Relaxed structures from a DFT study of H2 adsorbed on Mo(110) precovered with 5.3 Cl per nm²

They can include metastable forms and reference structures, such as a clean host or a free molecule. Learned potentials proposed many of the starting structures, and made any amorphous part.

A slab (Cl6H2Mo64), relaxed in rev-vdW-DF2 with the first 32 atoms held:
72
Lattice="10.9074 0 0 -3.6358 10.2836 0 0 0 22.5" pbc="T T F"
Mo 0 0 6
Mo 2.727 0 6
Mo 5.454 0 6
Mo 8.181 0 6
Mo -0.909 2.571 6
Mo 1.818 2.571 6
Mo 4.545 2.571 6
Mo 7.272 2.571 6
Mo -1.818 5.142 6
Mo 0.909 5.142 6
Mo 3.636 5.142 6
Mo 6.363 5.142 6
Mo -2.727 7.713 6
Mo 0 7.713 6
Mo 2.727 7.713 6
Mo 5.454 7.713 6
Mo 0.909 1.285 8.226
Mo 3.636 1.285 8.226
Mo 6.363 1.285 8.226
Mo 9.089 1.285 8.226
Mo 0 3.856 8.226
Mo 2.727 3.856 8.226
Mo 5.454 3.856 8.226
Mo 8.181 3.856 8.226
Mo -0.909 6.427 8.226
Mo 1.818 6.427 8.226
Mo 4.545 6.427 8.226
Mo 7.272 6.427 8.226
Mo -1.818 8.998 8.226
Mo 0.909 8.998 8.226
Mo 3.636 8.998 8.226
Mo 6.363 8.998 8.226
Mo 5.443 0.008 10.424
Mo 0.009 0.012 10.452
Mo 8.19 0.014 10.45
Mo 1.832 2.561 10.482
Mo 4.552 2.568 10.471
Mo 7.261 2.582 10.463
Mo 9.984 2.582 10.488
Mo 3.627 5.129 10.452
Mo 6.373 5.149 10.452
Mo 9.086 5.144 10.482
Mo 0.894 5.151 10.488
Mo -0.014 7.718 10.462
Mo 2.717 7.699 10.451
Mo 5.454 7.712 10.468
Mo 8.177 7.7 10.452
Mo -0.904 10.277 10.471
Mo 9.165 1.178 12.642
Mo 6.359 1.294 12.622
Mo 0.095 3.789 12.642
Mo 5.445 3.859 12.612
Mo 1.944 6.392 12.641
Mo 7.324 6.39 12.624
Mo 4.527 6.473 12.629
Mo -1.823 9.005 12.611
Mo 0.898 8.999 12.621
Mo 3.577 9.039 12.583
Mo 6.313 9.001 12.628
Mo 3.73 1.219 12.693
Mo 0.816 1.343 12.656
Mo 2.641 3.926 12.656
Mo 8.038 3.863 12.692
Mo -0.963 6.558 12.691
H 3.089 9.389 14.414
Cl -1.196 4.702 14.527
H 3.762 8.885 14.501
Cl 2.025 0.327 14.568
Cl 7.825 1.961 14.584
Cl 4.002 3.123 14.568
Cl 6.092 7.264 14.566
Cl 0.761 7.395 14.584

A slab (Cl6H2Mo64), relaxed in rev-vdW-DF2 with the first 32 atoms held:
72
Lattice="10.9074 0 0 -3.6358 10.2836 0 0 0 22.5" pbc="T T F"
Mo 0 0 6
Mo 2.727 0 6
Mo 5.454 0 6
Mo 8.181 0 6
Mo -0.909 2.571 6
Mo 1.818 2.571 6
Mo 4.545 2.571 6
Mo 7.272 2.571 6
Mo -1.818 5.142 6
Mo 0.909 5.142 6
Mo 3.636 5.142 6
Mo 6.363 5.142 6
Mo -2.727 7.713 6
Mo 0 7.713 6
Mo 2.727 7.713 6
Mo 5.454 7.713 6
Mo 0.909 1.285 8.226
Mo 3.636 1.285 8.226
Mo 6.363 1.285 8.226
Mo 9.089 1.285 8.226
Mo 0 3.856 8.226
Mo 2.727 3.856 8.226
Mo 5.454 3.856 8.226
Mo 8.181 3.856 8.226
Mo -0.909 6.427 8.226
Mo 1.818 6.427 8.226
Mo 4.545 6.427 8.226
Mo 7.272 6.427 8.226
Mo -1.818 8.998 8.226
Mo 0.909 8.998 8.226
Mo 3.636 8.998 8.226
Mo 6.363 8.998 8.226
Mo 0.006 0.004 10.44
Mo 9.09 5.133 10.445
Mo 5.471 7.716 10.45
Mo -0.899 2.577 10.462
Mo 1.824 2.558 10.463
Mo 4.536 2.562 10.455
Mo 7.284 2.579 10.452
Mo 0.919 5.125 10.487
Mo 3.643 5.127 10.479
Mo 6.357 5.146 10.469
Mo -2.721 7.726 10.456
Mo 0.004 7.702 10.473
Mo 2.733 7.706 10.487
Mo -0.898 10.264 10.488
Mo 1.831 10.28 10.469
Mo 4.546 10.278 10.451
Mo 6.38 1.235 12.627
Mo 0.993 1.257 12.641
Mo 3.623 1.325 12.616
Mo 9.046 1.294 12.606
Mo -0.102 3.932 12.633
Mo 5.478 3.865 12.591
Mo -0.846 6.408 12.634
Mo 1.807 6.448 12.614
Mo 7.268 6.371 12.584
Mo 6.41 8.92 12.631
Mo 3.619 9.017 12.613
Mo -1.934 9.068 12.647
Mo 2.807 3.755 12.702
Mo 8.251 3.815 12.658
Mo 4.566 6.476 12.668
Mo 0.989 8.94 12.732
H 9.564 0.896 14.423
H 8.882 1.397 14.523
Cl 4.909 0.537 14.585
Cl 1.038 2.907 14.578
Cl 6.948 4.707 14.574
Cl 3.047 5.55 14.554
Cl -0.712 8.062 14.557
Cl 4.939 8.319 14.609

A slab (Cl6H2Mo64), relaxed in rev-vdW-DF2 with the first 32 atoms held:
72
Lattice="10.9074 0 0 -3.6358 10.2836 0 0 0 22.5" pbc="T T F"
Mo 0 0 6
Mo 2.727 0 6
Mo 5.454 0 6
Mo 8.181 0 6
Mo -0.909 2.571 6
Mo 1.818 2.571 6
Mo 4.545 2.571 6
Mo 7.272 2.571 6
Mo -1.818 5.142 6
Mo 0.909 5.142 6
Mo 3.636 5.142 6
Mo 6.363 5.142 6
Mo -2.727 7.713 6
Mo 0 7.713 6
Mo 2.727 7.713 6
Mo 5.454 7.713 6
Mo 0.909 1.285 8.226
Mo 3.636 1.285 8.226
Mo 6.363 1.285 8.226
Mo 9.089 1.285 8.226
Mo 0 3.856 8.226
Mo 2.727 3.856 8.226
Mo 5.454 3.856 8.226
Mo 8.181 3.856 8.226
Mo -0.909 6.427 8.226
Mo 1.818 6.427 8.226
Mo 4.545 6.427 8.226
Mo 7.272 6.427 8.226
Mo -1.818 8.998 8.226
Mo 0.909 8.998 8.226
Mo 3.636 8.998 8.226
Mo 6.363 8.998 8.226
Mo 3.657 5.143 10.444
Mo 9.081 5.16 10.419
Mo 5.446 0 10.48
Mo 8.17 0.015 10.461
Mo -0.901 2.571 10.486
Mo 1.817 2.584 10.454
Mo 4.553 2.554 10.455
Mo 7.277 2.576 10.462
Mo 0.909 5.145 10.481
Mo 6.374 5.137 10.468
Mo -2.718 7.711 10.456
Mo -0.004 7.7 10.458
Mo 2.704 7.716 10.47
Mo 5.449 7.703 10.461
Mo -0.912 10.282 10.482
Mo 7.271 10.273 10.458
Mo 9.105 1.248 12.596
Mo 3.617 1.308 12.576
Mo 2.728 3.819 12.644
Mo 8.203 3.809 12.642
Mo -0.086 3.903 12.575
Mo 5.407 3.885 12.599
Mo 7.341 6.342 12.61
Mo 1.918 6.388 12.594
Mo 4.491 6.458 12.647
Mo -1.785 8.978 12.597
Mo 3.723 8.973 12.629
Mo 6.366 9.056 12.634
Mo 0.902 1.284 12.723
Mo 6.351 1.34 12.729
Mo -0.95 6.476 12.659
Mo 0.865 8.998 12.724
H 4.106 8.797 14.498
H 3.377 9.241 14.493
Cl 4.726 0.498 14.608
Cl 7.966 2.178 14.608
Cl 1.198 3.101 14.555
Cl 5.807 5.563 14.557
Cl 0.624 7.132 14.577
Cl -3.025 9.763 14.595

A slab (Cl6H2Mo64), relaxed in rev-vdW-DF2 with the first 32 atoms held:
72
Lattice="10.9074 0 0 -3.6358 10.2836 0 0 0 22.5" pbc="T T F"
Mo 0 0 6
Mo 2.727 0 6
Mo 5.454 0 6
Mo 8.181 0 6
Mo -0.909 2.571 6
Mo 1.818 2.571 6
Mo 4.545 2.571 6
Mo 7.272 2.571 6
Mo -1.818 5.142 6
Mo 0.909 5.142 6
Mo 3.636 5.142 6
Mo 6.363 5.142 6
Mo -2.727 7.713 6
Mo 0 7.713 6
Mo 2.727 7.713 6
Mo 5.454 7.713 6
Mo 0.909 1.285 8.226
Mo 3.636 1.285 8.226
Mo 6.363 1.285 8.226
Mo 9.089 1.285 8.226
Mo 0 3.856 8.226
Mo 2.727 3.856 8.226
Mo 5.454 3.856 8.226
Mo 8.181 3.856 8.226
Mo -0.909 6.427 8.226
Mo 1.818 6.427 8.226
Mo 4.545 6.427 8.226
Mo 7.272 6.427 8.226
Mo -1.818 8.998 8.226
Mo 0.909 8.998 8.226
Mo 3.636 8.998 8.226
Mo 6.363 8.998 8.226
Mo 5.442 0.009 10.439
Mo 3.641 5.136 10.441
Mo 6.377 5.161 10.443
Mo 9.075 5.152 10.404
Mo 8.167 7.693 10.443
Mo -3.629 10.281 10.442
Mo 2.72 0.003 10.477
Mo 8.19 0.014 10.458
Mo -0.899 2.564 10.483
Mo 1.835 2.559 10.539
Mo 4.54 2.577 10.477
Mo 7.269 2.581 10.461
Mo 0.919 5.135 10.483
Mo -0.01 7.712 10.461
Mo 2.716 7.699 10.458
Mo 5.451 7.714 10.473
Mo -0.12 3.941 12.543
Mo 9.188 1.185 12.633
Mo 6.4 1.296 12.646
Mo 8.11 3.848 12.647
Mo 5.421 3.868 12.564
Mo 7.4 6.337 12.622
Mo 1.945 6.367 12.631
Mo -0.925 6.498 12.647
Mo 4.527 6.468 12.63
Mo -1.84 9.024 12.564
Mo 0.91 8.96 12.646
Mo 3.57 9.042 12.621
Mo 6.317 9.002 12.63
Mo 3.777 1.185 12.706
Mo 0.861 1.307 12.757
Mo 2.691 3.894 12.757
Cl 6.14 7.232 14.542
H 3.79 8.858 14.523
H 3.104 9.358 14.456
Cl 2.194 0.154 14.583
Cl 7.937 2.144 14.573
Cl 4.222 3.021 14.583
Cl 0.965 3.175 14.575
Cl 0.625 7.229 14.572

A slab (Cl6H2Mo64), relaxed in rev-vdW-DF2 with the first 32 atoms held:
72
Lattice="10.9074 0 0 -3.6358 10.2836 0 0 0 22.5" pbc="T T F"
Mo 0 0 6
Mo 2.727 0 6
Mo 5.454 0 6
Mo 8.181 0 6
Mo -0.909 2.571 6
Mo 1.818 2.571 6
Mo 4.545 2.571 6
Mo 7.272 2.571 6
Mo -1.818 5.142 6
Mo 0.909 5.142 6
Mo 3.636 5.142 6
Mo 6.363 5.142 6
Mo -2.727 7.713 6
Mo 0 7.713 6
Mo 2.727 7.713 6
Mo 5.454 7.713 6
Mo 0.909 1.285 8.226
Mo 3.636 1.285 8.226
Mo 6.363 1.285 8.226
Mo 9.089 1.285 8.226
Mo 0 3.856 8.226
Mo 2.727 3.856 8.226
Mo 5.454 3.856 8.226
Mo 8.181 3.856 8.226
Mo -0.909 6.427 8.226
Mo 1.818 6.427 8.226
Mo 4.545 6.427 8.226
Mo 7.272 6.427 8.226
Mo -1.818 8.998 8.226
Mo 0.909 8.998 8.226
Mo 3.636 8.998 8.226
Mo 6.363 8.998 8.226
Mo 7.291 2.588 10.442
Mo 5.473 7.73 10.443
Mo 8.178 0.007 10.466
Mo -0.9 2.575 10.464
Mo 1.821 2.558 10.472
Mo 4.532 2.563 10.452
Mo 0.92 5.121 10.486
Mo 3.644 5.135 10.47
Mo 6.36 5.148 10.466
Mo 9.086 5.136 10.457
Mo -2.718 7.717 10.464
Mo 0.003 7.7 10.472
Mo 2.714 7.705 10.452
Mo -0.898 10.262 10.486
Mo 1.826 10.277 10.469
Mo 7.268 10.278 10.456
Mo 0.985 1.253 12.631
Mo 3.628 1.325 12.62
Mo 6.335 1.288 12.603
Mo 8.997 1.285 12.619
Mo 5.494 3.843 12.603
Mo -0.091 3.938 12.642
Mo -0.833 6.395 12.631
Mo 4.516 6.429 12.603
Mo 7.18 6.427 12.619
Mo 1.809 6.467 12.62
Mo 3.676 8.985 12.604
Mo -1.909 9.081 12.643
Mo 2.827 3.801 12.724
Mo 8.265 3.781 12.652
Mo 1.009 8.942 12.724
Mo 6.447 8.922 12.652
Cl 1.115 2.92 14.55
Cl -0.703 8.066 14.549
Cl 4.936 0.512 14.573
Cl 6.964 4.706 14.555
Cl 3.116 5.653 14.574
Cl 5.148 9.848 14.555
H -0.923 5.034 16.218
H -0.947 5.223 16.946

A slab (Cl6H2Mo64), relaxed in rev-vdW-DF2 with the first 32 atoms held:
72
Lattice="10.9074 0 0 -3.6358 10.2836 0 0 0 22.5" pbc="T T F"
Mo 0 0 6
Mo 2.727 0 6
Mo 5.454 0 6
Mo 8.181 0 6
Mo -0.909 2.571 6
Mo 1.818 2.571 6
Mo 4.545 2.571 6
Mo 7.272 2.571 6
Mo -1.818 5.142 6
Mo 0.909 5.142 6
Mo 3.636 5.142 6
Mo 6.363 5.142 6
Mo -2.727 7.713 6
Mo 0 7.713 6
Mo 2.727 7.713 6
Mo 5.454 7.713 6
Mo 0.909 1.285 8.226
Mo 3.636 1.285 8.226
Mo 6.363 1.285 8.226
Mo 9.089 1.285 8.226
Mo 0 3.856 8.226
Mo 2.727 3.856 8.226
Mo 5.454 3.856 8.226
Mo 8.181 3.856 8.226
Mo -0.909 6.427 8.226
Mo 1.818 6.427 8.226
Mo 4.545 6.427 8.226
Mo 7.272 6.427 8.226
Mo -1.818 8.998 8.226
Mo 0.909 8.998 8.226
Mo 3.636 8.998 8.226
Mo 6.363 8.998 8.226
Mo 0.009 0.014 10.448
Mo 5.434 0.014 10.417
Mo 3.625 5.129 10.449
Mo 8.177 0.004 10.465
Mo 1.835 2.559 10.48
Mo 4.554 2.566 10.473
Mo 7.263 2.581 10.463
Mo 9.983 2.58 10.487
Mo 6.375 5.149 10.452
Mo 9.084 5.146 10.484
Mo 0.896 5.155 10.487
Mo -0.012 7.718 10.463
Mo 2.722 7.716 10.465
Mo 5.459 7.709 10.456
Mo 8.178 7.7 10.451
Mo -0.901 10.277 10.473
Mo 9.166 1.182 12.646
Mo 6.364 1.268 12.625
Mo 0.095 3.79 12.638
Mo 5.451 3.858 12.603
Mo 1.943 6.391 12.648
Mo 7.323 6.392 12.626
Mo 4.522 6.487 12.615
Mo -1.819 9.001 12.603
Mo 0.926 9.004 12.625
Mo 3.586 9.034 12.562
Mo 6.3 9.001 12.615
Mo 3.738 1.215 12.698
Mo 0.816 1.344 12.655
Mo 2.642 3.926 12.655
Mo 8.043 3.865 12.696
Mo -0.964 6.554 12.696
Cl -1.191 4.7 14.531
Cl 6.038 7.302 14.548
Cl 2.035 0.327 14.561
Cl 7.814 1.952 14.583
Cl 4.008 3.115 14.561
Cl 0.764 7.41 14.583
H 3.106 9.165 16.164
H 3.804 8.908 16.277

A slab (Cl6Mo64), relaxed in rev-vdW-DF2 with the first 32 atoms held:
70
Lattice="10.9074 0 0 -3.6358 10.2836 0 0 0 22.5" pbc="T T F"
Mo 0 0 6
Mo 2.727 0 6
Mo 5.454 0 6
Mo 8.181 0 6
Mo -0.909 2.571 6
Mo 1.818 2.571 6
Mo 4.545 2.571 6
Mo 7.272 2.571 6
Mo -1.818 5.142 6
Mo 0.909 5.142 6
Mo 3.636 5.142 6
Mo 6.363 5.142 6
Mo -2.727 7.713 6
Mo 0 7.713 6
Mo 2.727 7.713 6
Mo 5.454 7.713 6
Mo 0.909 1.285 8.226
Mo 3.636 1.285 8.226
Mo 6.363 1.285 8.226
Mo 9.089 1.285 8.226
Mo 0 3.856 8.226
Mo 2.727 3.856 8.226
Mo 5.454 3.856 8.226
Mo 8.181 3.856 8.226
Mo -0.909 6.427 8.226
Mo 1.818 6.427 8.226
Mo 4.545 6.427 8.226
Mo 7.272 6.427 8.226
Mo -1.818 8.998 8.226
Mo 0.909 8.998 8.226
Mo 3.636 8.998 8.226
Mo 6.363 8.998 8.226
Mo 0.009 0.014 10.449
Mo 5.434 0.014 10.417
Mo 3.626 5.129 10.449
Mo 8.178 0.005 10.465
Mo 1.835 2.559 10.482
Mo 4.553 2.566 10.472
Mo 7.261 2.581 10.462
Mo 9.98 2.581 10.489
Mo 6.374 5.149 10.454
Mo 9.085 5.145 10.484
Mo 0.894 5.155 10.489
Mo -0.013 7.719 10.461
Mo 2.722 7.714 10.465
Mo 5.459 7.709 10.456
Mo 8.177 7.699 10.454
Mo -0.902 10.277 10.472
Mo 9.165 1.18 12.647
Mo 6.366 1.266 12.622
Mo 0.093 3.79 12.637
Mo 5.453 3.856 12.603
Mo 1.942 6.391 12.646
Mo 7.319 6.393 12.629
Mo 4.519 6.485 12.619
Mo -1.818 8.999 12.603
Mo 0.927 9.002 12.621
Mo 3.583 9.034 12.559
Mo 6.298 9.005 12.618
Mo 3.734 1.216 12.698
Mo 0.815 1.342 12.652
Mo 2.642 3.927 12.652
Mo 8.04 3.865 12.699
Mo -0.964 6.556 12.698
Cl -1.193 4.7 14.528
Cl 6.031 7.307 14.549
Cl 2.037 0.328 14.557
Cl 7.815 1.948 14.585
Cl 4.006 3.112 14.557
Cl 0.77 7.41 14.586
